Relaxed structures: amorphous Zr50Ti39La11 oxide

A learned potential made each cell by melting and quenching, and DFT then relaxed it at 0 K.

A cell of the glass, with its volume free (La4O66Ti13Zr17), relaxed in r2SCAN+rVV10:
100
Lattice="10.7364 0 0 0 10.7364 0 0 0 10.7364" pbc="T T T"
O 0.352 3.912 0.026
Ti 4.431 3.7 0.088
Ti 2.406 7.008 0.145
Zr 3.252 0.396 0.213
O 5.703 2.44 0.237
Ti 7.241 5.618 0.444
O 2.494 9.083 0.474
O 2.807 5.05 0.582
O 0.471 7.254 0.617
La 7.171 9.413 1.018
Zr 0.359 9.599 1.032
O 6.623 7.25 1.124
O 1.643 0.57 1.548
O 9.366 8.63 1.646
O 9.69 0.484 1.707
O 9.218 5.54 1.654
O 4.321 0.936 1.857
O 7.913 2.695 1.891
O 2.887 7 1.902
O 4.171 3.578 2.038
O 6.585 4.898 2.034
Zr 5.813 2.392 2.39
O 1.669 3.371 2.473
Ti 2.824 5.082 2.479
O 4.809 8.656 2.462
Zr 10.253 7.099 2.739
O 0.985 8.759 2.825
O 6.928 0.632 2.862
Ti 8.8 1.361 2.97
Zr 2.709 1.715 2.974
Zr 5.85 6.969 3.036
Ti 3.055 8.71 2.956
O 1.067 5.746 3.064
Zr 8.202 4.377 3.271
O 4.299 5.758 3.516
O 9.705 2.882 3.557
O 7.198 8.788 3.62
O 7.785 6.385 3.717
O 2.729 10.468 3.882
O 4.398 1.888 4.247
O 6.598 3.391 4.247
Zr 0.675 3.954 4.176
O 2.984 7.882 4.494
O 9.797 8.113 4.511
O 8.912 0.378 4.553
O 9.755 5.227 4.568
O 1.394 1.848 4.713
O 2.63 4.404 4.682
Zr 6.917 10.521 4.743
La 0.432 10.121 4.797
Ti 8.099 7.705 4.986
O 5.087 9.631 5.004
O 5.768 7.097 5.205
Zr 3.376 6.124 5.441
Zr 3.683 0.186 5.736
Zr 5.191 3.018 5.856
O 6.069 1.121 6.121
O 0.371 3.792 6.256
O 7.369 9.073 6.299
O 1.415 6.399 6.382
Ti 5.455 8.381 6.433
O 2.067 9.955 6.447
O 4.688 4.9 6.512
Ti 9.628 5.101 6.474
O 8.511 6.698 6.478
O 3.306 2.056 6.648
Ti 1.344 2.267 6.702
O 8.424 3.862 6.775
O 0.198 0.862 6.985
O 3.953 7.344 7.167
O 4.674 9.975 7.385
O 10.265 8.463 7.8
O 5.985 3.072 7.905
Ti 0.817 6.991 7.914
O 10.046 5.769 8.226
O 7.04 5.616 8.292
O 6.013 7.897 8.269
Zr 0.836 10.104 8.257
Ti 7.568 3.779 8.418
Zr 5.036 5.826 8.41
Zr 8.114 7.793 8.376
La 6.427 0.622 8.519
O 1.18 2.78 8.518
O 1.865 8.282 8.771
O 8.211 2.034 8.928
Zr 3.871 8.909 8.928
O 2.656 10.703 9.022
O 3.68 4.338 9.052
O 1.416 5.86 9.424
O 7.809 9.582 9.365
Ti 1.95 3.873 9.698
O 3.982 7.087 9.863
O 10.734 10.612 10.006
O 8.497 6.95 10.146
O 8.415 4.335 10.172
O 4.992 10.136 10.202
O 5.676 5.098 10.361
Zr 10.154 5.676 10.404
La 9.737 2.096 10.557
O 2.939 2.452 10.569

A cell of the glass, with its volume free (La4O66Ti13Zr17), relaxed in r2SCAN+rVV10:
100
Lattice="10.7783 0 0 0 10.7783 0 0 0 10.7783" pbc="T T T"
Zr 7.154 1.663 0.114
O 5.56 0.318 0.219
O 9.183 1.408 0.154
O 3.349 2.071 0.376
Ti 7.302 4.679 0.36
O 3.198 7.165 0.469
Ti 1.961 0.826 0.689
O 8.571 5.866 0.748
O 0.621 10.025 0.749
O 0.56 7.096 1.087
Ti 0.718 3.362 1.286
O 5.665 5.543 1.278
Zr 4.161 3.726 1.361
O 3.118 10.269 1.433
La 6.617 9.28 1.544
O 7.493 3.236 1.553
O 2.123 4.519 1.57
O 9.062 9.591 1.768
Ti 0.044 8.665 2.085
O 10.123 3.889 2.196
Zr 2.454 6.531 2.22
O 7.424 0.732 2.334
O 1.413 1.79 2.345
O 4.881 2.355 2.671
O 4.324 7.7 2.784
O 1.799 8.384 2.874
Ti 3.489 9.488 2.928
O 5.213 10.217 3.115
O 3.987 4.974 3.161
Zr 8.46 3.176 3.321
Zr 5.688 6.2 3.329
Ti 8.992 10.729 3.339
O 10.015 7.61 3.4
O 7.368 5.055 3.498
O 0.028 10.088 3.459
Ti 5.828 1.187 3.564
O 9.75 1.574 3.698
O 7.112 7.679 3.805
Zr 1.019 1.04 4.332
O 1.992 6.126 4.274
Zr 8.897 6.248 4.299
O 2.664 10.452 4.286
O 7.133 2.199 4.519
O 7.979 10.05 4.698
O 9.381 4.269 4.798
Ti 3.296 5.079 5.026
O 5.095 0.834 5.276
O 1.006 2.849 5.304
O 4.74 6.182 5.343
La 0.912 8.321 5.298
O 3.676 3.309 5.434
Ti 7.221 8.592 5.627
O 10.703 0.061 5.809
O 10.461 6.363 5.755
O 5.518 8.987 5.793
O 7.913 6.779 5.98
Ti 3.877 10.499 6.116
Zr 0.019 4.453 6.257
O 2.433 0.921 6.396
O 3.021 8.727 6.365
La 6.955 1.418 6.749
Ti 2.482 2.701 6.652
O 2.125 4.911 6.683
Zr 4.515 7.513 7.066
O 6.495 3.918 7.172
O 8.168 9.55 7.254
Ti 9.951 10.419 7.369
O 0.186 8.901 7.501
Zr 7.697 5.49 7.617
O 9.109 1.507 7.672
O 9.38 4.336 7.677
O 4.621 10.729 7.736
O 6.44 7.484 7.767
O 0.929 3.211 7.971
O 4.16 5.702 8.129
O 3.545 2.783 8.295
Zr 5.269 3.818 8.785
O 6.149 1.834 8.893
Zr 2.11 4.756 8.882
O 8.778 6.649 8.868
O 3.921 8.148 8.898
O 1.118 6.447 9.005
O 10.578 0.123 9.11
Zr 7.789 8.45 9.093
Zr 9.991 2.576 9.201
La 1.639 8.778 9.425
O 6.457 5.396 9.46
Zr 4.314 0.913 9.568
O 2.513 0.101 9.74
O 8.196 3.473 9.889
Zr 4.725 6.696 10.085
O 9.72 8.481 10.141
O 7.832 10.24 10.148
O 3.703 4.699 10.235
O 0.258 4.395 10.293
Zr 10.181 6.297 10.342
O 6.349 7.952 10.467
Ti 9.699 10.397 10.649
O 0.754 2.041 10.652
O 5.669 3.237 10.772

A cell of the glass, with its volume free (La4O68Ti14Zr17), relaxed in r2SCAN+rVV10:
103
Lattice="10.9244 0 0 0 10.9244 0 0 0 10.9244" pbc="T T T"
Zr 3.709 5.75 0.118
Zr 9.253 8.374 0.1
Ti 2.287 3.045 0.256
Ti 5.778 9.226 0.554
O 3.841 2.033 0.701
O 2.541 7.314 0.721
O 0.211 8.292 0.759
Zr 6.888 6.27 0.855
O 5.064 7.422 0.861
O 2.132 4.654 1.019
O 5.256 4.81 0.967
O 9.405 10.381 0.963
Ti 0.095 0.565 1.088
Zr 9.076 3.203 1.071
O 8.853 6.711 1.112
Zr 5.731 2.855 1.177
O 7.43 1.675 1.392
O 1.304 2.09 1.501
O 7.516 4.367 1.796
O 10.468 4.157 2.007
O 7.203 9.451 2.031
La 0.324 6.326 2.202
O 4.71 9.599 2.203
O 9.776 1.645 2.336
Ti 3.588 7.953 2.34
La 3.208 0.592 2.487
O 0.856 0.035 2.733
Zr 8.355 0.193 2.73
O 2.109 8.792 2.765
O 3.612 6.16 2.875
O 4.964 2.267 2.999
O 6.405 6.803 3.219
O 9.119 6.162 3.523
La 0.294 2.748 3.8
Ti 7.805 4.971 3.78
Zr 6.26 8.914 3.788
O 6.817 0.038 4.079
O 0.01 7.749 4.108
O 8.703 3.437 4.192
O 5.854 4.561 4.162
O 4.387 8.079 4.188
Zr 0.727 9.597 4.219
O 9.636 10.313 4.163
Ti 4.847 6.118 4.271
O 2.55 2.061 4.433
O 0.699 5.018 4.591
Zr 4.531 2.991 4.783
O 2.667 9.991 5.025
O 3.521 4.815 5.137
O 7.712 8.245 5.211
Zr 9.414 7.083 5.319
O 4.47 1.007 5.495
O 0.688 0.515 5.648
O 8.552 1.343 5.611
O 8.062 5.378 5.639
Ti 1.94 5.559 5.758
O 5.614 9.578 5.754
O 6.248 2.677 5.936
O 2.275 7.326 5.925
Ti 2.642 0.767 6.001
Zr 6.493 0.63 6.062
Zr 3.749 8.65 6.243
Zr 8.232 3.337 6.254
O 5.167 6.857 6.258
Zr 9.792 0.009 6.412
O 10.312 8.922 6.438
Ti 6.871 8.567 6.906
O 10.102 6.468 7.161
O 7.756 10.176 7.221
O 2.604 2.089 7.283
O 1.797 4.865 7.441
O 3.214 10.291 7.5
O 9.783 3.784 7.568
O 4.633 3.984 7.686
O 7.129 4.345 7.83
O 7.501 7.114 7.754
O 7.653 1.905 7.887
O 5.357 0.908 8.042
Zr 5.662 5.884 8.047
O 10.177 1.107 8.094
O 5.278 8.795 8.078
Ti 2.801 3.622 8.224
Ti 10.527 8.07 8.184
Ti 6.027 2.707 8.339
Zr 8.818 5.451 8.635
O 1.306 8.25 8.716
Ti 4.567 10.279 8.852
Ti 10.435 2.68 9.022
O 4.184 6.39 9.204
O 9.605 9.391 9.159
O 1.258 2.937 9.497
O 9.834 6.93 9.588
La 8.115 0.382 9.652
O 3.476 3.948 9.932
O 7.003 5.754 9.863
O 6.253 2.665 10.082
O 9.379 4.039 10.058
O 5.958 10.636 10.326
O 3.785 9.507 10.373
Zr 1.801 8.867 10.534
O 9.944 1.717 10.646
O 7.176 8.327 10.704
O 1.339 10.787 10.916

A cell of the glass, with its volume free (La4O66Ti13Zr17), relaxed in r2SCAN+rVV10:
100
Lattice="10.6877 0 0 0 10.6877 0 0 0 10.6877" pbc="T T T"
O 2.506 10.529 0.15
O 1.798 2.499 0.209
Zr 5.993 8.232 0.164
O 6.471 2.039 0.307
Ti 2.987 6.97 0.252
Zr 8.61 2.356 0.665
O 5.796 10.377 0.659
O 7.473 4.105 0.755
O 1.98 5.338 0.789
O 4.005 8.555 0.928
Ti 1.184 0.768 0.967
Zr 8.621 5.777 1.05
O 10.115 4.312 1.228
Ti 4.088 10.644 1.327
Ti 5.774 3.201 1.463
Zr 9.329 9.629 1.607
O 8.288 0.646 1.761
O 4.22 6.139 1.755
O 9.77 7.481 1.767
O 10.502 1.964 1.933
O 4.65 1.763 2.051
O 2.127 7.44 2.198
O 6.31 8.142 2.226
O 0.54 9.955 2.284
O 2.494 0.813 2.432
Ti 2.802 5.216 2.56
Ti 0.157 3.54 2.758
O 7.762 5.763 2.786
O 2.03 3.476 2.915
O 4.522 9.937 2.929
O 6.986 2.8 2.974
Ti 0.49 7.268 2.985
Zr 4.275 7.837 2.991
O 4.421 4.068 3.164
La 6.65 0.301 3.433
O 8.549 9.249 3.432
O 0.588 5.507 3.498
Ti 3.471 2.262 3.648
Zr 7.441 7.423 3.823
O 9.511 3.695 3.989
Zr 1.691 10.223 3.964
O 3.137 6.153 4.173
O 5.546 6.72 4.396
O 0.691 8.27 4.462
O 3.159 8.855 4.532
O 2.11 1.428 4.691
O 4.822 1.438 4.693
Ti 7.724 3.171 4.681
O 9.14 6.839 4.819
Ti 4.739 4.972 4.919
O 7.726 1.544 5.256
O 0.268 0.001 5.356
O 7.023 8.928 5.366
O 3.498 3.472 5.463
O 6.142 3.974 5.505
Zr 10.154 5.2 5.512
Zr 2.817 7.436 5.905
La 9.489 9.06 5.945
O 0.779 3.526 6.027
O 8.763 3.878 6.304
O 1.291 6.04 6.385
Zr 0.976 1.56 6.519
Zr 4.768 1.942 6.647
O 4.015 5.701 6.596
Zr 2.372 4.357 7.057
O 4.232 8.272 7.051
Zr 6.136 8.885 7.144
O 2.797 1.055 7.204
O 1.603 8.515 7.176
O 5.256 0.129 7.324
O 9.689 6.356 7.279
O 9.957 1.192 7.576
O 6.964 7.116 7.803
O 6.503 2.287 7.967
Zr 8.544 2.648 7.961
O 7.732 10.065 7.977
O 4.042 3.43 8.061
Zr 0.691 7.129 8.381
O 9.976 8.72 8.427
O 1.601 3.057 8.514
O 7.822 4.667 8.581
Ti 8.423 6.314 8.64
La 3.143 9.788 8.577
La 5.521 5.131 8.727
O 1.883 5.491 8.852
O 5.534 9.277 9.197
Ti 9.136 10.109 9.25
Zr 6.261 0.594 9.361
O 8.245 1.19 9.633
O 9.692 3.173 9.644
O 4.258 1.186 9.654
Ti 3.331 2.702 9.738
O 10.029 6.04 9.837
O 4.53 6.828 9.914
O 1.868 7.956 9.885
Zr 0.698 4.242 10.083
O 7.362 6.676 10.388
O 10.41 0.034 10.629
O 8.175 9.22 10.56
O 4.471 3.786 10.681

A cell of the glass, with its volume free (La2O65Ti14Zr17), relaxed in r2SCAN+rVV10:
98
Lattice="10.6767 0 0 0 10.6767 0 0 0 10.6767" pbc="T T T"
Ti 4.676 8.082 0.037
O 10.494 5.265 0.289
Zr 1.01 3.542 0.501
O 9.014 8.595 0.524
O 0.45 10.255 0.668
O 7.492 2.548 0.916
O 5.644 7.065 1.241
O 1.137 7.539 1.203
Ti 1.997 9.021 1.157
O 10.072 2.382 1.272
O 4.073 0.81 1.469
Zr 9.962 6.795 1.483
Zr 5.5 2.44 1.552
O 2.433 4.014 1.74
O 3.733 8.525 1.701
O 5.489 4.364 1.797
Ti 6.841 5.621 1.826
O 8.116 7.098 2.291
O 8.652 0.456 2.464
Zr 10.673 0.341 2.584
Ti 8.522 2.641 2.629
O 8.313 4.527 2.642
Zr 8.032 9.125 2.671
O 1.486 1.729 2.946
O 1.823 9.817 2.91
O 3.462 6.091 3.011
Ti 4.729 7.373 2.957
O 10.092 8.915 3.015
O 6.083 9.022 3.143
Zr 3.257 0.609 3.331
O 6.798 2.134 3.287
O 4.261 2.555 3.353
Ti 3.186 4.344 3.376
O 10.539 6.255 3.384
O 6.08 6.163 3.489
O 9.824 3.009 3.998
O 1.768 3.993 4.511
Zr 0.515 8.029 4.547
O 10.599 0.555 4.635
Ti 5.721 2.98 4.649
Zr 9.396 5.038 4.588
O 4.455 10.352 4.633
Ti 1.031 2.298 4.76
O 4.669 4.478 4.838
O 2.28 7.38 4.833
O 8.021 9.082 4.796
O 4.774 7.648 4.934
O 7.299 3.913 5.119
Ti 6.074 9.142 5.107
O 2.664 1.377 5.237
O 7.951 6.297 5.154
Zr 5.99 5.899 5.605
O 10.286 6.77 5.912
O 5.532 2.258 6.277
Ti 3.296 7.473 6.311
O 0.611 9.244 6.274
O 6.072 10.378 6.413
Zr 4.141 0.588 6.545
O 8.455 1.613 6.516
Zr 8.559 7.772 6.497
Zr 9.985 0.325 6.58
O 0.535 2.115 6.591
O 9.49 4.324 6.637
O 6.522 7.841 6.603
Ti 8.011 3.321 6.823
O 4.282 6.086 7.031
O 3.525 9.154 7.027
O 6.581 4.75 7.383
O 8.788 9.533 7.466
O 3.432 2.968 7.719
O 2.036 7.036 7.7
O 2.661 0.525 8.094
Zr 1.662 9.274 8.145
O 8.394 6.631 8.236
Zr 1.589 2.336 8.331
O 5.128 0.888 8.43
Zr 5.328 3.096 8.367
O 0.24 0.158 8.492
La 10.635 5.804 8.476
La 6.717 9.758 8.557
O 7.505 2.851 8.681
Ti 3.372 5.696 8.75
Ti 6.795 5.956 9.066
O 1.921 4.54 9.174
O 0.14 8.258 9.16
O 10.465 3.061 9.296
O 4.984 4.936 9.294
O 5.981 7.553 9.351
O 8.539 0.263 9.858
Zr 3.811 0.659 10.042
O 3.394 6.948 9.992
Ti 9.947 9.645 10.047
Zr 8.785 2.197 10.105
O 2.668 9.49 10.098
O 2.086 1.96 10.304
O 4.947 2.442 10.294
O 5.247 9.816 10.413
O 7.476 5.484 10.641
